Relaxed point defects in CuGe12Si16P3 (P1)

Each is one defect in a periodic cell, named by the atoms that it adds and removes. Nearby atoms may have rearranged, and its site needn't be the most stable one. Unless it was free, the lattice is the bulk crystal's, which may come from another functional.

One interstitial P atom (Cu2Ge24P7Si32, charge -3), loosely relaxed in r2SCAN:
65
Lattice="-3.3647 9.7083 0.0005 -5.6036 1.1777 10.145 7.8337 1.1761 10.1457" pbc="T T T"
Ge -1.21 5.833 2.997
Ge -1.247 8.257 3.499
Si -3.551 8.921 3.68
Si -0.08 1.526 4.022
Ge -2.377 2.282 4.261
Si -2.358 4.614 4.719
Ge 2.111 5.376 4.898
Si -4.603 7.788 5.434
Si -0.114 8.48 5.613
Si -3.445 1.124 6.071
Si 3.213 1.036 6.235
Ge 0.916 1.791 6.204
Ge 0.924 4.171 6.668
Si -1.322 4.925 6.722
Ge -1.263 7.204 7.31
Si -3.489 8.13 7.451
Si 3.135 8.195 7.483
Ge -2.277 1.347 8.15
Ge -3.301 10.391 8.207
Ge 4.336 1.402 8.315
Ge -2.355 3.784 8.565
Ge 4.292 3.847 8.62
Ge -4.696 4.605 8.824
Ge 1.982 4.695 8.813
Ge -4.593 7.014 9.251
Ge 1.996 7.089 9.275
P -6.881 7.819 9.437
P -0.244 7.941 9.439
P -6.931 10.026 9.892
Cu 4.44 10.87 10.124
Cu 1.156 1.239 10.203
P -0.101 10.196 10.181
P -5.876 3.407 10.462
P 0.964 3.45 10.516
Si 5.478 4.308 10.619
Si -1.138 4.356 10.562
Si -1.251 6.653 11.049
Si 5.423 6.641 11.083
Si -3.472 7.448 11.327
Si 3.194 7.461 11.322
Si -3.413 9.758 11.703
Si -5.68 10.374 11.749
Si -2.566 2.98 11.791
Si 3.313 9.76 11.752
Si 1.127 10.525 11.99
Si 4.333 3.102 12.31
Si -4.672 3.854 12.343
Si 2.085 3.873 12.467
Si -4.562 6.14 12.924
Si 2.142 6.173 12.972
Ge -0.1 7.008 13.132
Ge -0.157 9.413 13.691
Si -2.484 10.053 13.824
P -2.843 3.082 13.954
Si 1.078 2.649 14.211
Ge -0.915 3.586 15.042
Si -1.177 5.94 15.003
Ge 3.239 6.622 15.051
Si -3.506 8.909 15.586
Si 1.008 9.723 15.764
Ge 2.117 3.004 16.319
Ge 2.067 5.399 16.806
Si -0.154 6.259 17.054
Ge -0.183 8.586 17.527
Ge -2.279 11.652 18.271

Cu in place of one Ge atom (Cu3Ge23P6Si32, charge +1), loosely relaxed in r2SCAN:
64
Lattice="-3.3647 9.7083 0.0005 -5.6036 1.1777 10.145 7.8337 1.1761 10.1457" pbc="T T T"
Si -2.356 5.416 0.938
Ge -1.193 5.776 3.016
Ge -1.223 8.172 3.481
Si -3.519 8.902 3.576
Si -0.099 1.484 4.055
Ge -2.382 2.249 4.277
Si -2.334 4.606 4.777
Si -4.585 7.763 5.356
Si -0.059 8.529 5.578
Si 3.374 1.08 6.161
Ge 1.058 1.779 6.175
Ge 0.976 4.152 6.692
Si -1.252 4.969 6.844
Ge -1.256 7.347 7.329
Si -3.525 8.154 7.423
Si 3.15 8.182 7.479
Ge -2.328 1.395 8.096
Ge -3.379 10.41 8.113
Ge 2.975 10.481 8.134
Cu 4.084 1.384 8.34
Ge 4.378 3.697 8.589
Ge -2.348 3.79 8.631
Ge -4.668 4.6 8.804
Ge 2.09 4.57 8.831
Ge -4.601 6.994 9.215
Ge 2.092 6.958 9.242
P -6.857 7.806 9.431
P -0.153 7.743 9.482
P -6.908 10.049 9.862
P -0.16 9.905 9.996
Cu -2.155 10.868 10.06
P -5.739 3.407 10.513
P 1.012 3.364 10.558
Si 5.561 4.249 10.617
Si -1.131 4.211 10.654
Si -1.238 6.531 11.104
Si -3.449 7.376 11.283
Si 3.244 7.36 11.308
Si -3.383 9.688 11.626
Si 3.281 9.66 11.635
Si -5.629 10.408 11.798
Si 1.076 10.361 11.86
Si -2.356 3.032 12.292
Si 4.372 3.023 12.269
Si -4.593 3.837 12.469
Si 2.143 3.824 12.5
Si 2.173 6.118 12.977
Si -4.551 6.151 12.961
Ge -0.077 6.933 13.167
Ge -0.128 9.321 13.656
Si -2.41 10.067 13.739
Si 1.007 2.652 14.209
Ge -1.256 3.405 14.44
Si -1.214 5.77 14.93
Ge -3.458 6.56 15.067
Ge 3.256 6.584 15.057
Si -3.472 8.914 15.524
Si 1.026 9.703 15.725
Si 4.304 2.269 16.201
Ge 2.013 2.985 16.382
Ge 2.056 5.384 16.812
Si -0.188 6.17 17.016
Ge -0.17 8.558 17.471
Cu 2.218 2.354 20.262

Cu in place of one Ge atom (Cu3Ge23P6Si32, charge -1), relaxed in r2SCAN:
64
Lattice="-3.3647 9.7083 0.0005 -5.6036 1.1777 10.145 7.8337 1.1761 10.1457" pbc="T T T"
Si -2.357 5.449 0.962
Ge -1.196 5.806 3.033
Ge -1.266 8.2 3.51
Si -3.56 8.911 3.619
Si -0.082 1.506 4.039
Ge -2.359 2.271 4.271
Si -2.336 4.629 4.791
Si -4.598 7.774 5.399
Si -0.067 8.554 5.581
Ge 1.084 1.795 6.142
Si 3.423 1.094 6.161
Ge 0.999 4.169 6.697
Si -1.237 4.991 6.854
Ge -1.248 7.377 7.35
Si -3.518 8.188 7.441
Si 3.157 8.202 7.472
Ge -2.286 1.401 8.09
Ge -3.304 10.458 8.101
Cu 4.127 1.402 8.306
Ge 4.36 3.701 8.63
Ge -2.339 3.804 8.635
Ge -4.665 4.62 8.802
Ge 2.095 4.632 8.84
Ge -4.588 7.025 9.235
Ge 2.081 7.015 9.253
P -6.852 7.832 9.445
P -0.152 7.828 9.503
P -6.923 10.085 9.863
P -0.16 10.019 9.986
Cu 1.137 1.179 10.117
Cu 7.787 1.191 10.114
P -5.747 3.43 10.51
P 1.005 3.4 10.532
Si 5.556 4.299 10.625
Si -1.133 4.25 10.664
Si -1.248 6.583 11.103
Si -3.468 7.417 11.322
Si 3.241 7.406 11.319
Si -3.421 9.726 11.669
Si 3.271 9.708 11.683
Si -5.658 10.41 11.836
Si 1.047 10.384 11.868
Si -2.36 3.048 12.292
Si 4.374 3.053 12.273
Si -4.601 3.848 12.458
Si 2.137 3.847 12.464
Si 2.172 6.143 12.972
Si -4.554 6.152 12.971
Ge -0.082 6.964 13.175
Ge -0.148 9.358 13.672
Si -2.449 10.064 13.775
Si 1.023 2.667 14.161
Ge -1.238 3.421 14.429
Si -1.209 5.787 14.941
Ge -3.459 6.578 15.064
Ge 3.244 6.599 15.067
Si -3.481 8.924 15.543
Si 1.014 9.716 15.741
Si 4.32 2.293 16.194
Ge 2.036 2.981 16.318
Ge 2.051 5.376 16.81
Si -0.19 6.166 17.043
Ge -0.174 8.553 17.48
Ge -2.574 11.688 18.217

Cu in place of one Ge atom (Cu3Ge23P6Si32, charge -3), loosely relaxed in r2SCAN:
64
Lattice="-3.3647 9.7083 0.0005 -5.6036 1.1777 10.145 7.8337 1.1761 10.1457" pbc="T T T"
Si -2.361 5.442 0.934
Ge -1.198 5.782 3.022
Ge -1.274 8.19 3.491
Si -3.572 8.896 3.657
Si -0.115 1.499 4.038
Ge -2.378 2.262 4.296
Si -2.392 4.639 4.774
Si -4.584 7.719 5.398
Si -0.102 8.533 5.58
Si 3.222 1.111 6.068
Ge 0.936 1.806 6.157
Ge 0.944 4.191 6.679
Si -1.301 4.977 6.854
Ge -1.306 7.365 7.335
Si -3.577 8.163 7.468
Si 3.18 8.231 7.472
Ge -2.331 1.414 8.119
Ge 4.438 1.421 8.127
Ge -3.356 10.436 8.146
Ge 4.372 3.843 8.594
Ge -2.421 3.825 8.663
Ge -4.821 4.506 8.668
Ge 2.044 4.605 8.838
Ge -4.62 6.919 9.233
Ge 2.122 7.025 9.238
P -6.847 7.835 9.44
P -0.13 7.825 9.453
P -6.898 10.11 9.937
P -0.155 10.091 9.918
Cu -5.606 1.202 10.134
Cu 1.143 1.19 10.137
P -5.714 3.432 10.576
P 0.991 3.414 10.558
Si -1.146 4.263 10.651
Si 5.576 4.264 10.651
Si -1.242 6.611 11.103
Si -3.475 7.399 11.289
Si 3.239 7.406 11.326
Si -3.403 9.706 11.673
Si 3.319 9.719 11.696
Si -5.632 10.421 11.845
Si 1.084 10.41 11.847
Si -2.36 3.072 12.316
Si 4.35 3.062 12.296
Si -4.602 3.871 12.505
Si 2.112 3.853 12.497
Si -4.54 6.175 12.977
Si 2.207 6.156 13.011
Ge -0.065 6.96 13.183
Ge -0.151 9.363 13.654
Si -2.468 10.036 13.771
Si 1.019 2.626 14.185
Ge -1.229 3.463 14.439
Si -1.205 5.83 14.994
Ge -3.469 6.604 15.074
Ge 3.177 6.52 15.172
Si -3.485 8.952 15.579
Si 1.041 9.685 15.738
Si 4.29 2.253 16.197
Ge 2.081 3.109 16.249
Cu 2.025 5.349 16.778
Si -0.014 6.143 16.996
Ge -0.19 8.515 17.481
Ge -2.174 11.683 18.214

Cu in place of one Ge atom (Cu3Ge23P6Si32, charge -2, atomic moments summing to 0.6 μB), loosely relaxed in r2SCAN:
64
Lattice="-3.3647 9.7083 0.0005 -5.6036 1.1777 10.145 7.8337 1.1761 10.1457" pbc="T T T"
Si -2.362 5.437 0.941
Ge -1.2 5.78 3.025
Ge -1.272 8.182 3.493
Si -3.575 8.863 3.655
Si -0.108 1.472 4.052
Ge -2.36 2.253 4.287
Si -2.379 4.622 4.776
Si -4.606 7.664 5.405
Si -0.099 8.534 5.578
Si 3.221 1.109 6.066
Ge 0.94 1.809 6.162
Ge 0.944 4.195 6.682
Si -1.3 4.972 6.861
Ge -1.294 7.364 7.331
Si -3.572 8.145 7.457
Si 3.189 8.269 7.464
Ge -2.326 1.409 8.12
Ge 4.417 1.438 8.127
Ge -3.359 10.421 8.131
Ge 4.365 3.853 8.608
Ge -2.415 3.817 8.67
Ge -4.799 4.507 8.713
Ge 2.041 4.62 8.833
Ge -4.604 6.929 9.248
Ge 2.124 7.046 9.228
P -6.844 7.822 9.443
P -0.134 7.833 9.453
P -6.895 10.085 9.929
P -0.172 10.092 9.911
Cu -5.594 1.204 10.138
Cu 1.124 1.18 10.122
P 0.984 3.404 10.534
P -5.711 3.424 10.601
Si -1.146 4.261 10.652
Si 5.581 4.263 10.656
Si -1.244 6.609 11.102
Si -3.472 7.407 11.308
Si 3.244 7.415 11.311
Si -3.398 9.722 11.694
Si 3.314 9.72 11.694
Si -5.633 10.413 11.847
Si 1.079 10.411 11.838
Si -2.362 3.069 12.313
Si 4.351 3.06 12.29
Si -4.601 3.862 12.522
Si 2.111 3.851 12.46
Si 2.19 6.149 12.978
Si -4.545 6.17 12.988
Ge -0.073 6.96 13.178
Ge -0.149 9.361 13.646
Si -2.454 10.055 13.788
Si 1.025 2.662 14.178
Ge -1.236 3.461 14.44
Si -1.22 5.831 14.983
Ge 3.171 6.457 15.131
Ge -3.475 6.609 15.076
Si -3.481 8.959 15.582
Si 1.036 9.68 15.728
Si 4.316 2.255 16.193
Ge 2.115 3.143 16.235
Cu 2.017 5.388 16.831
Si -0.05 6.156 16.995
Ge -0.194 8.529 17.474
Ge -2.184 11.739 18.235

Cu in place of one Si atom (Cu3Ge24P6Si31, charge +1), relaxed in r2SCAN:
64
Lattice="-3.3647 9.7083 0.0005 -5.6036 1.1777 10.145 7.8337 1.1761 10.1457" pbc="T T T"
Cu -3.35 9.707 0.017
Si -2.356 5.422 0.966
Si 0.997 2.668 2.389
Ge -1.198 5.77 3.044
Ge -1.295 8.16 3.506
Si -3.583 8.843 3.602
Si -0.138 1.428 4.068
Ge -2.386 2.222 4.298
Si -2.335 4.568 4.794
Ge 2.13 5.419 4.947
Cu -4.634 7.802 5.41
Si -0.129 8.5 5.591
Si 3.209 1.069 6.078
Ge 0.943 1.794 6.191
Ge 0.959 4.171 6.693
Si -1.274 4.952 6.864
Ge -1.301 7.329 7.358
Si -3.57 8.059 7.411
Si 3.157 8.171 7.469
Ge -3.435 10.335 8.092
Ge -2.371 1.392 8.158
Ge 4.358 1.402 8.156
Ge -2.374 3.795 8.666
Ge 4.36 3.811 8.654
Ge 2.041 4.608 8.836
Ge -4.692 4.59 8.867
Ge -4.602 6.987 9.279
Ge 2.108 7.004 9.255
P -6.86 7.803 9.452
P -0.139 7.797 9.472
P -0.205 10.037 9.91
P -6.901 10.022 9.959
Cu -2.264 10.878 10.154
P 0.964 3.401 10.529
P -5.748 3.383 10.604
Si -1.166 4.261 10.681
Si 5.559 4.257 10.68
Si -1.241 6.608 11.135
Si 3.248 7.379 11.32
Si -3.47 7.394 11.361
Si -3.443 9.696 11.694
Si 3.233 9.684 11.682
Si -5.65 10.387 11.872
Si 1.011 10.411 11.856
Si -2.376 3.037 12.315
Si 4.335 3.05 12.309
Si 2.107 3.857 12.517
Si -4.558 6.141 13.007
Si 2.177 6.187 13.04
Ge -0.08 6.983 13.21
Ge -0.164 9.376 13.702
Si -2.448 10.084 13.789
Si 0.981 2.672 14.238
Ge -1.282 3.436 14.456
Si -1.231 5.796 14.955
Ge 3.338 6.679 15.124
Si -3.511 8.946 15.554
Si 1.086 9.732 15.732
Si 4.28 2.278 16.22
Ge 2.053 3.053 16.366
Ge 2.076 5.427 16.839
Si -0.162 6.197 17.018
Ge -0.17 8.583 17.452
Ge -2.297 11.599 18.338

Cu in place of one Si atom (Cu3Ge24P6Si31, charge -1), relaxed in r2SCAN:
64
Lattice="-3.3647 9.7083 0.0005 -5.6036 1.1777 10.145 7.8337 1.1761 10.1457" pbc="T T T"
Cu -3.35 9.705 0.037
Si -2.346 5.433 0.948
Ge -1.207 5.787 3.038
Ge -1.253 8.196 3.474
Si -3.51 8.921 3.699
Si -0.096 1.493 4.035
Ge -2.368 2.234 4.281
Si -2.393 4.585 4.772
Cu -4.604 7.763 5.324
Si -0.102 8.519 5.571
Si 3.209 1.094 6.059
Ge 0.939 1.842 6.179
Ge 0.949 4.216 6.679
Si -1.298 4.999 6.828
Ge -1.34 7.383 7.318
Si -3.571 8.237 7.262
Si 3.176 8.152 7.487
Ge -2.333 1.399 8.11
Ge 4.388 1.383 8.137
Ge -3.361 10.416 8.139
Ge -2.37 3.807 8.631
Ge 4.362 3.798 8.634
Ge -4.689 4.625 8.811
Ge 2.041 4.613 8.841
Ge -4.57 7.048 9.152
Ge 2.123 7.008 9.28
P -6.845 7.813 9.426
P -0.133 7.813 9.453
P -6.884 10.051 9.919
P -0.175 10.057 9.923
Cu 1.142 1.187 10.128
P 0.98 3.388 10.541
P -5.73 3.406 10.565
Si -1.147 4.271 10.65
Si 5.566 4.262 10.661
Si -1.243 6.615 11.107
Si -3.471 7.426 11.283
Si 3.258 7.387 11.357
Si -3.395 9.718 11.671
Si 3.289 9.69 11.766
Si -5.617 10.397 11.826
Si 1.055 10.402 11.855
Si 4.345 3.045 12.297
Si -2.363 3.05 12.282
Si 2.105 3.843 12.499
Si -4.589 3.884 12.498
Si 2.181 6.118 13.027
Si -4.554 6.181 12.952
Ge -0.068 6.974 13.178
Ge -0.156 9.372 13.687
Si -2.453 10.058 13.776
Si 0.994 2.646 14.215
Ge -1.263 3.438 14.427
Si -1.229 5.803 14.931
Ge -3.474 6.615 15.06
Ge 3.256 6.681 15.094
Si -3.487 8.954 15.564
Si 1.126 9.687 15.701
Si 4.308 2.237 16.193
Ge 2.065 2.989 16.349
Ge 2.078 5.356 16.795
Si -0.149 6.175 16.999
Ge -0.155 8.571 17.432
Ge -2.262 11.583 18.325

Cu in place of one Si atom (Cu3Ge24P6Si31, charge -3), relaxed in r2SCAN:
64
Lattice="-3.3647 9.7083 0.0005 -5.6036 1.1777 10.145 7.8337 1.1761 10.1457" pbc="T T T"
Ge -1.209 5.767 3.001
Ge -1.272 8.166 3.498
Si -3.574 8.859 3.658
Si -0.124 1.471 4.023
Ge -2.38 2.235 4.295
Si -2.337 4.601 4.771
Si -4.617 7.72 5.417
Si -0.081 8.514 5.571
Si 3.237 1.094 6.055
Ge 0.958 1.805 6.128
Ge 1.005 4.182 6.679
Si -1.245 4.957 6.846
Ge -1.28 7.345 7.322
Si -3.552 8.151 7.46
Si 3.221 8.195 7.462
Ge -2.315 1.367 8.123
Ge -3.33 10.428 8.114
Ge 4.385 1.422 8.15
Ge -2.354 3.78 8.643
Ge 4.416 3.823 8.564
Ge -4.694 4.567 8.764
Ge 2.097 4.556 8.855
Ge -4.629 6.983 9.25
Ge 2.128 6.987 9.223
P -6.876 7.841 9.428
P -0.139 7.773 9.434
P -0.166 10.04 9.906
P -6.88 10.059 9.941
Cu -2.233 10.856 10.136
P -5.737 3.391 10.529
P 0.978 3.379 10.551
Si 5.545 4.226 10.636
Si -1.154 4.23 10.663
Si -1.247 6.578 11.07
Si 5.463 6.59 11.068
Si -3.474 7.384 11.311
Si 3.238 7.386 11.32
Si -3.403 9.692 11.699
Si 3.32 9.699 11.694
Si 1.078 10.38 11.844
Si -5.635 10.397 11.852
Si -2.377 3.031 12.303
Si 4.359 3.031 12.296
Si -4.616 3.835 12.463
Si 2.115 3.826 12.483
Si -4.561 6.136 12.974
Si 2.164 6.132 12.983
Ge -0.116 6.919 13.161
Ge -0.147 9.325 13.647
Si -2.447 10.037 13.795
Si 1.002 2.641 14.187
Ge -1.257 3.465 14.413
Si -1.165 5.804 15.002
Ge -3.43 6.564 15.034
Ge 3.246 6.538 15.098
Si -3.469 8.911 15.576
Si 0.995 9.654 15.758
Si 4.333 2.224 16.2
Ge 2.093 3.008 16.285
Ge 1.919 5.379 16.804
Cu -0.214 6.157 16.981
Ge -0.178 8.398 17.472
Ge -2.244 11.64 18.25
Cu -1.121 12.043 20.27

Cu in place of one P atom (Cu3Ge24P5Si32, charge +2), relaxed in r2SCAN:
64
Lattice="-3.3647 9.7083 0.0005 -5.6036 1.1777 10.145 7.8337 1.1761 10.1457" pbc="T T T"
Ge -1.218 5.844 2.991
Ge -1.229 8.237 3.455
Si -3.503 8.956 3.649
Si -0.08 1.531 4.154
Ge -2.348 2.304 4.324
Si -2.326 4.672 4.782
Si -4.594 7.8 5.388
Si -0.075 8.57 5.547
Si -3.429 1.115 6.111
Si 3.264 1.114 6.099
Ge 0.995 1.867 6.324
Ge 0.97 4.257 6.713
Si -1.267 5.054 6.853
Ge -1.278 7.428 7.313
Si -3.574 8.178 7.488
Ge 4.489 1.403 8.168
Ge -3.581 10.418 8.235
Ge -2.527 1.493 8.311
Ge -2.317 3.87 8.643
Ge 4.405 3.802 8.66
Ge -4.632 4.626 8.828
Ge 2.088 4.636 8.843
Ge -4.69 6.98 9.227
Ge 2.132 7.036 9.237
P -6.946 7.692 9.396
P -0.127 7.845 9.43
Cu -7.037 9.855 9.876
P -0.132 10.064 9.926
Cu 1.161 1.235 10.133
Cu 7.738 1.378 10.166
P -5.711 3.539 10.615
P 0.991 3.467 10.57
Si -1.146 4.345 10.673
Si 5.555 4.259 10.712
Si 5.473 6.553 11.07
Si -1.252 6.681 11.096
Si -3.513 7.443 11.263
Si 3.288 7.412 11.307
Si -3.615 9.756 11.566
Si 3.393 9.703 11.683
Si -5.835 10.578 11.714
Si 1.147 10.426 11.838
Si 4.378 3.045 12.334
Si -2.362 3.142 12.315
Si 2.148 3.896 12.511
Si -4.574 3.95 12.567
Si -4.565 6.243 13.001
Si 2.177 6.199 12.981
Ge -0.08 6.994 13.172
Ge -0.106 9.38 13.632
Si -2.411 10.141 13.624
Si 1.004 2.695 14.197
Ge -1.262 3.469 14.443
Si -1.23 5.806 14.912
Ge -3.453 6.647 15.072
Ge 3.26 6.626 15.082
Si -3.455 9.003 15.475
Si 1.026 9.723 15.745
Ge 2.138 3.012 16.296
Ge 2.099 5.365 16.834
Si -0.148 6.112 16.963
Ge -0.137 8.44 17.441
Si -2.367 9.318 17.555
Ge -2.125 11.558 18.26

Cu in place of one P atom (Cu3Ge24P5Si32, charge -2), relaxed in r2SCAN:
64
Lattice="-3.3647 9.7083 0.0005 -5.6036 1.1777 10.145 7.8337 1.1761 10.1457" pbc="T T T"
Ge -1.225 5.794 2.919
Ge -1.252 8.192 3.447
Si -3.546 8.901 3.602
Si -0.106 1.502 4.007
Ge -2.374 2.257 4.282
Si -2.318 4.634 4.756
Si -4.585 7.774 5.408
Si -0.079 8.527 5.526
Si 3.219 1.095 6.025
Si -3.479 1.067 6.094
Ge 0.943 1.809 6.136
Ge 0.973 4.191 6.649
Si -1.252 4.995 6.837
Ge -1.247 7.381 7.278
Si -3.503 8.137 7.47
Ge 4.407 1.384 8.096
Ge -3.355 10.421 8.117
Ge -2.339 1.385 8.196
Ge -2.341 3.8 8.618
Ge 4.388 3.792 8.616
Ge 2.065 4.613 8.805
Ge -4.621 4.696 8.822
Ge 2.135 7.031 9.213
Ge -4.718 7.084 9.241
P -0.119 7.826 9.416
Cu -6.852 7.956 9.448
P -0.173 10.071 9.901
P -6.886 10.108 10
Cu 1.136 1.192 10.105
Cu -5.583 1.276 10.109
P 1.004 3.407 10.527
P -5.745 3.47 10.527
Si -1.13 4.296 10.637
Si 5.551 4.319 10.662
Si 5.478 6.639 10.949
Si -1.229 6.638 11.084
Si -3.447 7.43 11.246
Si 3.284 7.407 11.289
Si 3.324 9.718 11.645
Si -3.403 9.734 11.67
Si 1.105 10.413 11.814
Si -5.625 10.485 11.823
Si -2.344 3.096 12.289
Si 4.358 3.052 12.276
Si -4.597 3.896 12.458
Si 2.129 3.878 12.467
Si -4.549 6.197 12.928
Si 2.186 6.184 12.962
Ge -0.066 6.978 13.157
Ge -0.105 9.369 13.661
Si -2.405 10.081 13.747
Si 1.017 2.681 14.183
Ge -1.249 3.465 14.41
Si -1.22 5.801 14.917
Ge -3.469 6.617 15.032
Ge 3.267 6.601 15.058
Si -3.467 8.968 15.516
Si 1.017 9.663 15.775
Ge 2.094 3.008 16.305
Ge 2.089 5.379 16.838
Si -0.155 6.195 16.964
Si -2.371 9.328 17.544
Ge -0.121 8.496 17.608
Ge -2.232 11.587 18.274

Cu in place of one P atom (Cu3Ge24P5Si32, charge -4), relaxed in r2SCAN:
64
Lattice="-3.3647 9.7083 0.0005 -5.6036 1.1777 10.145 7.8337 1.1761 10.1457" pbc="T T T"
Ge -1.257 5.757 2.991
Ge -1.278 8.181 3.446
Si -3.575 8.877 3.641
Si -0.111 1.489 4.009
Ge -2.38 2.243 4.297
Si -2.327 4.619 4.811
Si -4.601 7.777 5.441
Si -0.101 8.529 5.528
Si 3.211 1.096 6.045
Ge 0.932 1.81 6.142
Ge 0.964 4.193 6.677
Si -1.262 5.006 6.88
Ge -1.274 7.39 7.296
Si -3.537 8.127 7.517
Ge 4.424 1.385 8.105
Ge -3.358 10.423 8.12
Ge -2.335 1.396 8.188
Ge -2.356 3.802 8.63
Ge 4.4 3.805 8.642
Ge 2.071 4.622 8.827
Ge -4.643 4.706 8.856
Ge 2.17 7.042 9.257
Ge -4.769 7.099 9.276
P -0.113 7.81 9.442
Cu -6.92 7.934 9.495
P -6.892 10.124 9.942
P -0.164 10.068 9.904
Cu -5.603 1.23 10.142
Cu -2.234 10.88 10.124
P -5.758 3.441 10.529
P 1.006 3.398 10.534
Si -1.137 4.269 10.646
Si 5.547 4.319 10.71
Si 5.49 6.641 11.021
Si -1.246 6.61 11.11
Si -3.468 7.404 11.262
Si 3.279 7.376 11.37
Si -3.421 9.719 11.69
Si 3.32 9.706 11.674
Si 1.083 10.373 11.828
Si -5.659 10.457 11.791
Si 4.362 3.018 12.284
Si -2.357 3.071 12.299
Si 2.127 3.849 12.48
Si -4.611 3.876 12.455
Si -4.567 6.179 12.954
Si 2.158 6.154 13
Ge -0.088 6.954 13.188
Ge -0.143 9.363 13.619
Si -2.447 10.052 13.774
Si 1.007 2.66 14.173
Ge -1.26 3.449 14.419
Si -1.237 5.785 14.95
Ge -3.483 6.604 15.052
Ge 3.254 6.594 15.092
Si -3.496 8.955 15.56
Si 0.973 9.645 15.733
Si 4.348 2.23 16.231
Ge 2.083 3.003 16.286
Ge 2.077 5.375 16.86
Si -0.163 6.222 16.983
Ge -0.086 8.546 17.6
Si -2.362 9.318 17.554
Ge -2.197 11.594 18.265

Cu in place of one P atom (Cu3Ge24P5Si32, charge +1, atomic moments summing to 0.5 μB), loosely relaxed in r2SCAN:
64
Lattice="-3.3647 9.7083 0.0005 -5.6036 1.1777 10.145 7.8337 1.1761 10.1457" pbc="T T T"
Ge -1.211 5.844 2.995
Ge -1.234 8.239 3.457
Si -3.511 8.941 3.659
Si -0.079 1.532 4.102
Ge -2.343 2.293 4.309
Si -2.323 4.662 4.779
Si -4.591 7.794 5.404
Si -0.084 8.566 5.559
Si -3.431 1.114 6.106
Si 3.247 1.117 6.093
Ge 0.967 1.869 6.26
Ge 0.973 4.253 6.701
Si -1.266 5.044 6.855
Ge -1.285 7.42 7.324
Si -3.568 8.209 7.484
Ge 4.483 1.391 8.167
Ge -3.508 10.461 8.205
Ge -2.49 1.466 8.299
Ge -2.331 3.857 8.638
Ge 4.4 3.797 8.651
Ge 2.08 4.627 8.842
Ge -4.635 4.661 8.823
Ge -4.676 7.023 9.235
Ge 2.133 7.032 9.243
P -6.942 7.725 9.41
P -0.126 7.845 9.44
Cu -7.091 9.901 9.883
P -0.137 10.072 9.929
Cu 1.16 1.217 10.129
Cu 7.663 1.394 10.182
P 0.998 3.45 10.566
P -5.714 3.55 10.592
Si -1.143 4.333 10.664
Si 5.553 4.269 10.697
Si 5.472 6.563 11.072
Si -1.256 6.671 11.097
Si 3.279 7.4 11.316
Si -3.508 7.455 11.288
Si -3.559 9.769 11.61
Si 3.392 9.689 11.703
Si -5.797 10.551 11.718
Si 1.141 10.421 11.841
Si 4.381 3.046 12.321
Si -2.36 3.125 12.303
Si -4.574 3.942 12.542
Si 2.148 3.885 12.501
Si -4.558 6.232 13.002
Si 2.174 6.187 12.986
Ge -0.082 6.992 13.175
Ge -0.124 9.383 13.633
Si -2.435 10.13 13.686
Si 1.006 2.699 14.195
Ge -1.265 3.46 14.436
Si -1.228 5.799 14.917
Ge -3.452 6.649 15.078
Ge 3.263 6.622 15.078
Si -3.464 9.002 15.511
Si 1.025 9.719 15.736
Ge 2.143 3.01 16.286
Ge 2.107 5.366 16.831
Si -0.139 6.118 16.966
Ge -0.129 8.447 17.455
Si -2.364 9.316 17.573
Ge -2.113 11.564 18.248

Cu in place of one P atom (Cu3Ge24P5Si32, charge -1, atomic moments summing to 0.6 μB), loosely relaxed in r2SCAN:
64
Lattice="-3.3647 9.7083 0.0005 -5.6036 1.1777 10.145 7.8337 1.1761 10.1457" pbc="T T T"
Ge -1.219 5.791 2.933
Ge -1.247 8.188 3.447
Si -3.535 8.908 3.605
Si -0.107 1.503 4.038
Ge -2.374 2.263 4.286
Si -2.316 4.635 4.764
Si -4.587 7.777 5.402
Si -0.083 8.534 5.524
Si 3.218 1.095 6.037
Si -3.486 1.073 6.085
Ge 0.947 1.823 6.174
Ge 0.977 4.209 6.659
Si -1.253 5.01 6.84
Ge -1.253 7.391 7.294
Si -3.531 8.13 7.483
Ge 4.402 1.397 8.105
Ge -3.411 10.407 8.135
Ge -2.376 1.41 8.194
Ge -2.342 3.817 8.615
Ge 4.392 3.801 8.62
Ge 2.071 4.621 8.808
Ge -4.639 4.664 8.822
Ge 2.146 7.035 9.201
Ge -4.73 7.038 9.252
P -0.111 7.825 9.426
Cu -6.858 7.952 9.442
P -0.161 10.061 9.91
P -6.9 10.091 9.983
Cu 1.14 1.201 10.099
Cu -5.594 1.265 10.101
P -5.743 3.45 10.541
P 1.003 3.42 10.535
Si -1.137 4.296 10.636
Si 5.559 4.305 10.665
Si 5.514 6.618 10.96
Si -1.221 6.632 11.09
Si -3.449 7.411 11.246
Si 3.311 7.409 11.272
Si -3.438 9.715 11.639
Si 3.338 9.712 11.648
Si 1.12 10.416 11.812
Si -5.646 10.498 11.812
Si -2.348 3.103 12.296
Si 4.367 3.051 12.282
Si -4.596 3.895 12.475
Si 2.141 3.888 12.472
Si -4.55 6.193 12.942
Si 2.202 6.195 12.956
Ge -0.053 6.985 13.157
Ge -0.093 9.375 13.647
Si -2.392 10.101 13.705
Si 1.014 2.69 14.176
Ge -1.255 3.463 14.419
Si -1.209 5.801 14.911
Ge -3.456 6.618 15.03
Ge 3.272 6.602 15.061
Si -3.472 8.972 15.48
Si 1.016 9.67 15.762
Ge 2.084 3.004 16.305
Ge 2.083 5.372 16.828
Si -0.154 6.195 16.96
Si -2.357 9.326 17.518
Ge -0.106 8.497 17.589
Ge -2.239 11.574 18.268
